Relaxed structures: P63/mmc C(0001) on Fm-3m HfB12(111)

13 cells of C(0001) on 3 of HfB12(111), with [7-5-20] along [1-21]; the film is strained by +1.8% and +1.8% in the plane and +0.4% along its normal. The learned potential PET-MAD placed the film on the substrate, for up to three pairs of terminations. DFT then relaxed up to 6 Å on each side of the interface, with the rest of the substrate held and the rest of the film rigid, and the same atoms of each slab alone.

The interface (B108C104Hf9), relaxed in r2SCAN+rVV10:
221
Lattice="0 9.0185 0 -7.8103 -4.5093 0 0 0 38.4" pbc="T T F"
B -6.008 -2.543 6.554
B -4.405 -2.54 6.553
B -7.806 0.581 6.552
B -2.599 0.581 6.552
B -7.009 1.969 6.553
B -3.404 1.966 6.554
B -1.802 1.969 6.553
B -5.203 5.09 6.552
B -0.801 6.475 6.554
Hf -5.213 0.007 7.441
Hf -0.007 0.007 7.441
Hf -2.61 4.516 7.441
B -6.942 -2.001 7.802
B -3.472 -2.003 7.804
B -7.809 -0.497 7.803
B -2.602 -0.497 7.803
B -6.075 2.506 7.804
B -4.339 2.508 7.802
B -0.868 2.506 7.804
B -5.205 4.012 7.803
B -1.735 7.017 7.802
B -6.931 -3.031 9.268
B -6.047 -1.502 9.27
B -4.369 -1.501 9.271
B -6.927 0.025 9.271
B -3.488 0.025 9.269
B -1.721 0.025 9.271
B -6.088 1.479 9.271
B -4.328 1.478 9.268
B -0.882 1.479 9.271
B -6.972 3.008 9.271
B -3.443 3.007 9.27
B -1.765 3.008 9.271
B -6.092 4.534 9.269
B -4.324 4.534 9.271
B -0.885 4.534 9.269
B -3.485 5.988 9.271
B -1.724 5.987 9.268
B -0.84 7.517 9.27
B -6.926 -0.992 10.718
B -3.487 -0.992 10.718
B -1.719 -0.992 10.718
B -5.206 1.986 10.717
B 0.001 1.986 10.717
B -6.09 3.517 10.718
B -4.323 3.517 10.718
B -0.883 3.517 10.718
B -2.603 6.496 10.717
Hf -5.207 -3.006 11.394
Hf -2.603 1.503 11.394
Hf 0 6.012 11.394
B -6.091 -0.51 12.076
B -4.323 -0.51 12.076
B -0.884 -0.51 12.076
B -5.207 1.021 12.076
B 0 1.021 12.076
B -6.926 3.999 12.076
B -3.487 3.999 12.076
B -1.719 3.999 12.076
B -2.603 5.53 12.076
B -6.926 -2.978 13.519
B -6.091 -1.531 13.519
B -4.323 -1.531 13.519
B -6.975 0 13.519
B -3.439 0 13.519
B -1.768 0 13.519
B -6.091 1.531 13.519
B -4.323 1.531 13.519
B -0.884 1.531 13.519
B -6.926 2.978 13.519
B -3.487 2.978 13.519
B -1.719 2.978 13.519
B -6.042 4.509 13.519
B -4.371 4.509 13.519
B -0.835 4.509 13.519
B -3.487 6.04 13.519
B -1.719 6.04 13.519
B -0.884 7.487 13.519
B -6.858 -3.956 15.007
B -5.216 -1.103 15.006
B -6.121 0.412 14.967
B -4.308 0.414 14.967
B -0.814 0.578 14.965
B -7.712 3.518 14.97
B -2.703 3.521 14.971
B -3.56 5.064 15.013
B -1.795 5.096 14.973
Hf -7.613 -1.624 15.555
Hf -2.807 -1.602 15.573
Hf -5.206 3.219 15.557
B -7.157 0.735 16.299
B -3.269 0.744 16.296
B -1.62 1.32 16.289
B -7.472 2.454 16.302
B -2.951 2.453 16.298
B -0.994 5.841 16.302
B -5.22 -1.979 16.473
B -6.099 5.494 16.477
B -4.326 5.511 16.481
B -1.861 -0.038 17.418
B -6.105 1.64 17.416
B -4.315 1.637 17.419
B -1.633 2.925 17.386
B -0.74 4.461 17.394
B -0.97 7.424 17.414
B -3.514 0.014 17.848
B -0.875 1.434 17.845
B -6.884 0.05 17.87
B -7.009 3.037 17.872
B -3.445 3.039 17.855
B -1.74 5.963 17.868
B -6.998 -2.938 17.958
B -6.146 -1.496 17.982
B -4.284 -1.494 17.957
B -6.064 4.448 17.985
B -4.369 4.465 17.984
B -3.442 6.045 17.995
C -6.221 -2.264 21.197
C -7.621 -1.915 21.185
C -3.817 -1.57 21.2
C -5.218 -1.222 21.195
C -2.815 -0.529 21.183
C -5.62 0.164 21.18
C -0.413 0.166 21.178
C -7.021 0.512 21.176
C -3.217 0.858 21.174
C -4.618 1.206 21.173
C -0.813 1.553 21.176
C -7.422 1.899 21.177
C -2.214 1.899 21.173
C -5.019 2.593 21.177
C -6.419 2.941 21.179
C -2.617 3.285 21.176
C -4.017 3.635 21.186
C -0.214 3.979 21.177
C -6.822 4.328 21.186
C -1.614 4.327 21.177
C -4.419 5.022 21.199
C -5.819 5.369 21.199
C -2.016 5.714 21.186
C -3.415 6.063 21.201
C -1.012 6.756 21.18
C -1.414 8.142 21.177
C -7.266 -3.258 24.528
C -4.863 -2.564 24.529
C -7.668 -1.873 24.528
C -5.266 -1.179 24.529
C -6.665 -0.829 24.528
C -2.862 -0.485 24.527
C -4.262 -0.137 24.528
C -0.459 0.208 24.527
C -7.068 0.556 24.527
C -1.859 0.558 24.527
C -4.664 1.248 24.527
C -6.064 1.598 24.527
C -2.262 1.943 24.526
C -3.661 2.292 24.527
C -6.466 2.983 24.527
C -1.258 2.985 24.527
C -4.064 3.677 24.528
C -5.464 4.026 24.529
C -1.661 4.37 24.527
C -3.06 4.72 24.528
C -5.866 5.412 24.529
C -0.658 5.414 24.527
C -3.463 6.105 24.529
C -1.06 6.799 24.527
C -2.46 7.148 24.528
C -0.056 7.841 24.527
C -6.111 -2.228 27.887
C -7.513 -1.881 27.887
C -3.708 -1.535 27.887
C -5.11 -1.188 27.887
C -2.707 -0.494 27.887
C -5.511 0.2 27.887
C -0.304 0.2 27.887
C -6.912 0.547 27.887
C -3.107 0.894 27.887
C -4.509 1.241 27.887
C -0.704 1.587 27.887
C -7.313 1.934 27.887
C -2.106 1.934 27.887
C -4.91 2.628 27.887
C -6.311 2.975 27.887
C -2.506 3.322 27.887
C -3.908 3.668 27.887
C -0.103 4.015 27.887
C -6.712 4.362 27.887
C -1.505 4.362 27.887
C -4.309 5.056 27.887
C -5.711 5.403 27.887
C -1.906 5.75 27.887
C -3.308 6.097 27.887
C -0.904 6.79 27.887
C -1.305 8.178 27.887
C -7.101 -3.267 31.416
C -4.698 -2.573 31.416
C -7.502 -1.879 31.416
C -5.098 -1.186 31.416
C -6.5 -0.839 31.416
C -2.695 -0.492 31.416
C -4.097 -0.145 31.416
C -0.292 0.202 31.416
C -6.901 0.549 31.416
C -1.694 0.549 31.416
C -4.498 1.242 31.416
C -5.9 1.589 31.416
C -2.095 1.936 31.416
C -3.496 2.283 31.416
C -6.3 2.977 31.416
C -1.093 2.977 31.416
C -7.702 3.324 31.416
C -3.897 3.67 31.416
C -5.299 4.017 31.416
C -1.494 4.364 31.416
C -2.896 4.711 31.416
C -5.699 5.405 31.416
C -0.492 5.405 31.416
C -3.296 6.099 31.416
C -0.893 6.792 31.416
C -2.295 7.139 31.416

The strained slab of P63/mmc C(0001) alone (C104), relaxed in r2SCAN+rVV10:
104
Lattice="0 9.0185 0 -7.8103 -4.5093 0 0 0 24" pbc="T T F"
C -6.214 -2.255 6.973
C -7.612 -1.905 6.967
C -3.809 -1.561 6.966
C -5.209 -1.212 6.969
C -2.805 -0.518 6.966
C -5.611 0.174 6.969
C -0.403 0.176 6.968
C -7.01 0.523 6.967
C -3.208 0.866 6.972
C -4.607 1.218 6.971
C -0.806 1.56 6.966
C -7.413 1.907 6.968
C -2.205 1.91 6.968
C -5.01 2.602 6.967
C -6.41 2.951 6.965
C -2.608 3.295 6.971
C -4.007 3.646 6.969
C -0.204 3.989 6.968
C -6.814 4.336 6.969
C -1.604 4.338 6.97
C -4.41 5.031 6.964
C -5.81 5.379 6.97
C -2.007 5.723 6.971
C -3.406 6.073 6.965
C -1.002 6.766 6.973
C -1.406 8.15 6.968
C -7.292 -3.332 10.359
C -4.89 -2.64 10.358
C -7.697 -1.947 10.357
C -5.293 -1.254 10.358
C -6.693 -0.904 10.356
C -2.891 -0.559 10.357
C -4.289 -0.211 10.357
C -0.484 0.133 10.357
C -7.097 0.48 10.356
C -1.885 0.482 10.358
C -4.691 1.174 10.357
C -6.093 1.525 10.357
C -2.289 1.868 10.357
C -3.687 2.219 10.358
C -6.497 2.911 10.358
C -1.287 2.911 10.357
C -4.093 3.605 10.358
C -5.493 3.954 10.359
C -1.689 4.297 10.356
C -3.087 4.647 10.358
C -5.894 5.338 10.361
C -0.685 5.34 10.355
C -3.492 6.029 10.358
C -1.089 6.726 10.357
C -2.491 7.074 10.358
C -0.084 7.767 10.358
C -6.181 -2.273 13.747
C -7.583 -1.926 13.747
C -3.778 -1.579 13.747
C -5.179 -1.232 13.747
C -2.776 -0.539 13.747
C -5.58 0.155 13.747
C -0.373 0.155 13.747
C -6.982 0.502 13.747
C -3.177 0.849 13.747
C -4.579 1.196 13.747
C -0.774 1.542 13.747
C -7.382 1.889 13.747
C -2.175 1.889 13.747
C -4.979 2.583 13.747
C -6.381 2.93 13.747
C -2.576 3.277 13.747
C -3.978 3.624 13.747
C -0.173 3.97 13.747
C -6.782 4.317 13.747
C -1.575 4.317 13.747
C -4.378 5.011 13.747
C -5.78 5.358 13.747
C -1.975 5.705 13.747
C -3.377 6.052 13.747
C -0.974 6.745 13.747
C -1.374 8.133 13.747
C -7.171 -3.312 17.276
C -4.768 -2.618 17.276
C -7.571 -1.924 17.276
C -5.168 -1.231 17.276
C -6.57 -0.884 17.276
C -2.765 -0.537 17.276
C -4.167 -0.19 17.276
C -0.362 0.157 17.276
C -6.97 0.504 17.276
C -1.764 0.504 17.276
C -4.567 1.197 17.276
C -5.969 1.544 17.276
C -2.164 1.891 17.276
C -3.566 2.238 17.276
C -6.37 2.932 17.276
C -1.163 2.932 17.276
C -7.771 3.279 17.276
C -3.966 3.626 17.276
C -5.368 3.973 17.276
C -1.563 4.319 17.276
C -2.965 4.666 17.276
C -5.769 5.36 17.276
C -0.562 5.36 17.276
C -3.366 6.054 17.276
C -0.963 6.747 17.276
C -2.364 7.094 17.276

The interface (B108C104Hf9), relaxed in r2SCAN+rVV10:
221
Lattice="0 9.0185 0 -7.8103 -4.5093 0 0 0 38.4" pbc="T T F"
B -3.834 -0.221 7.143
B -6.437 4.288 7.143
B -1.231 4.288 7.143
B -7.291 -3.232 7.154
B -4.688 1.277 7.154
B -2.084 5.786 7.154
B -6.392 1.313 7.443
B -1.185 1.313 7.443
B -3.789 5.822 7.443
B -6.366 -1.841 7.529
B -4.621 -1.72 7.468
B -7.367 -0.118 7.507
B -2.161 -0.118 7.507
B -3.763 2.669 7.529
B -7.224 2.789 7.468
B -2.018 2.789 7.468
B -4.764 4.391 7.507
B -1.16 7.178 7.529
B -7.776 -2.544 8.771
B -3.473 -0.929 8.775
B -5.172 1.965 8.771
B -6.077 3.58 8.775
B -0.87 3.58 8.775
B -2.569 6.474 8.771
B -6.957 -1.021 8.911
B -4.354 3.489 8.911
B -1.751 7.998 8.911
Hf -2.612 1.493 9.672
Hf -5.215 6.002 9.672
Hf -0.009 6.002 9.672
B -6.082 -0.512 10.229
B -4.314 -0.494 10.191
B -5.207 1.025 10.189
B 0 1.025 10.189
B -6.918 4.015 10.191
B -3.478 3.997 10.229
B -1.711 4.015 10.191
B -2.603 5.534 10.189
B -0.875 8.507 10.229
B -6.926 -2.978 11.655
B -6.091 -1.531 11.655
B -4.323 -1.531 11.655
B -6.975 0 11.655
B -3.439 0 11.655
B -1.768 0 11.655
B -6.091 1.531 11.655
B -4.323 1.531 11.655
B -0.884 1.531 11.655
B -6.926 2.978 11.655
B -3.487 2.978 11.655
B -1.719 2.978 11.655
B -6.042 4.509 11.655
B -4.371 4.509 11.655
B -0.835 4.509 11.655
B -3.487 6.04 11.655
B -1.719 6.04 11.655
B -0.884 7.487 11.655
B -6.926 -3.999 13.098
B -5.207 -1.021 13.098
B -6.091 0.51 13.098
B -4.323 0.51 13.098
B -0.884 0.51 13.098
B -2.603 3.488 13.098
B -3.487 5.02 13.098
B -1.719 5.02 13.098
B 0 7.998 13.098
Hf -2.603 -1.503 13.78
Hf -5.207 3.006 13.78
Hf 0 3.006 13.78
B -5.246 -1.997 14.443
B -3.489 1.013 14.445
B -7.793 2.505 14.442
B -0.858 5.463 14.446
B -6.897 0.985 14.485
B -1.706 1.028 14.454
B -2.609 2.547 14.474
B -6.113 5.479 14.475
B -4.342 5.494 14.452
B -3.486 -0.039 15.846
B -0.888 7.523 15.847
B -6.105 -1.493 15.91
B -4.337 -1.499 15.854
B -1.73 -0.028 15.855
B -5.995 1.467 15.94
B -0.845 1.49 15.934
B -6.939 2.965 15.943
B -3.502 3.075 15.917
B -6.135 4.441 15.917
B -0.882 4.473 15.917
B -3.442 6.007 15.86
B -1.756 6 15.859
B -6.985 -3.038 15.958
B -6.913 -0.033 15.956
B -4.317 1.501 15.962
B -1.738 3.034 15.956
B -4.364 4.518 15.951
B -2.649 0.572 17.281
B -4.394 6.436 17.289
B -0.786 6.495 17.288
B -6.125 -2.44 17.416
B -6.86 1.882 17.423
B -1.659 2.005 17.433
B -3.406 2.141 17.418
B -0.042 4.927 17.425
B -5.371 4.99 17.417
Hf -5.113 -0.05 17.781
Hf -2.637 4.632 17.775
Hf -0.101 8.93 17.77
B -2.64 -0.606 18.375
B -3.379 7.01 18.399
B -1.808 7.071 18.397
B -6.841 -1.848 18.812
B -5.971 2.309 18.783
B -0.757 2.298 18.819
B -4.237 2.688 18.778
B -5.402 4.007 18.785
B -0.228 3.993 18.805
C -6.382 -1.904 20.478
C -1.031 1.926 20.503
C -6.231 1.954 20.478
C -3.802 2.61 20.506
C -5.582 4.383 20.49
C -0.399 4.4 20.497
C -7.405 -2.956 20.739
C -6.778 -0.468 20.698
C -5.799 0.523 20.732
C -5.203 2.978 20.689
C -1.434 3.34 20.74
C -4.96 -2.246 20.836
C -2.04 0.871 20.846
C -3.403 1.197 20.822
C -7.65 2.311 20.826
C -2.779 3.69 20.777
C -7.032 4.726 20.771
C -4.561 5.431 20.828
C -0.802 5.803 20.848
C -4.401 0.18 20.901
C -3.181 5.074 20.926
C -0.22 8.192 20.92
C -3.999 -1.203 21.044
C -1.62 -0.486 21.054
C -2.188 6.116 21.061
C -2.602 7.489 21.169
C -5.986 -3.406 24.175
C -6.389 -2.021 24.17
C -7.789 -1.672 24.161
C -3.985 -1.327 24.208
C -5.385 -0.978 24.186
C -1.582 -0.635 24.209
C -2.981 -0.285 24.21
C -5.788 0.406 24.178
C -0.579 0.409 24.187
C -7.187 0.756 24.177
C -3.384 1.099 24.189
C -4.783 1.448 24.176
C -0.982 1.793 24.172
C -7.59 2.141 24.187
C -2.381 2.144 24.178
C -5.186 2.834 24.166
C -6.587 3.185 24.173
C -2.785 3.529 24.177
C -4.184 3.879 24.173
C -0.382 4.223 24.17
C -6.99 4.569 24.177
C -1.781 4.572 24.184
C -4.587 5.264 24.186
C -2.184 5.957 24.206
C -3.583 6.307 24.206
C -1.179 6.999 24.207
C -7.206 -3.07 27.526
C -4.803 -2.376 27.526
C -6.205 -2.029 27.525
C -3.801 -1.335 27.525
C -6.605 -0.642 27.526
C -1.398 -0.641 27.525
C -4.202 0.052 27.526
C -5.604 0.399 27.525
C -1.799 0.746 27.526
C -3.201 1.093 27.525
C -6.004 1.786 27.526
C -0.797 1.787 27.525
C -7.406 2.133 27.525
C -3.601 2.48 27.526
C -5.003 2.827 27.525
C -1.198 3.174 27.526
C -7.807 3.521 27.526
C -2.6 3.521 27.525
C -5.404 4.215 27.526
C -0.197 4.215 27.525
C -6.805 4.561 27.525
C -3 4.908 27.526
C -4.402 5.255 27.525
C -0.597 5.602 27.526
C -1.999 5.949 27.525
C -2.4 7.336 27.526
C -6.193 -2.027 31.054
C -7.595 -1.68 31.054
C -3.79 -1.333 31.054
C -5.192 -0.986 31.054
C -1.387 -0.64 31.054
C -2.789 -0.293 31.054
C -5.592 0.401 31.054
C -0.385 0.401 31.054
C -6.994 0.748 31.054
C -3.189 1.095 31.054
C -4.591 1.442 31.054
C -0.786 1.789 31.054
C -7.395 2.135 31.054
C -2.188 2.135 31.054
C -4.992 2.829 31.054
C -6.393 3.176 31.054
C -2.588 3.523 31.054
C -3.99 3.87 31.054
C -0.185 4.217 31.054
C -6.794 4.563 31.054
C -1.587 4.564 31.054
C -4.391 5.257 31.054
C -5.793 5.604 31.054
C -1.988 5.951 31.054
C -3.389 6.298 31.054
C -0.986 6.992 31.054
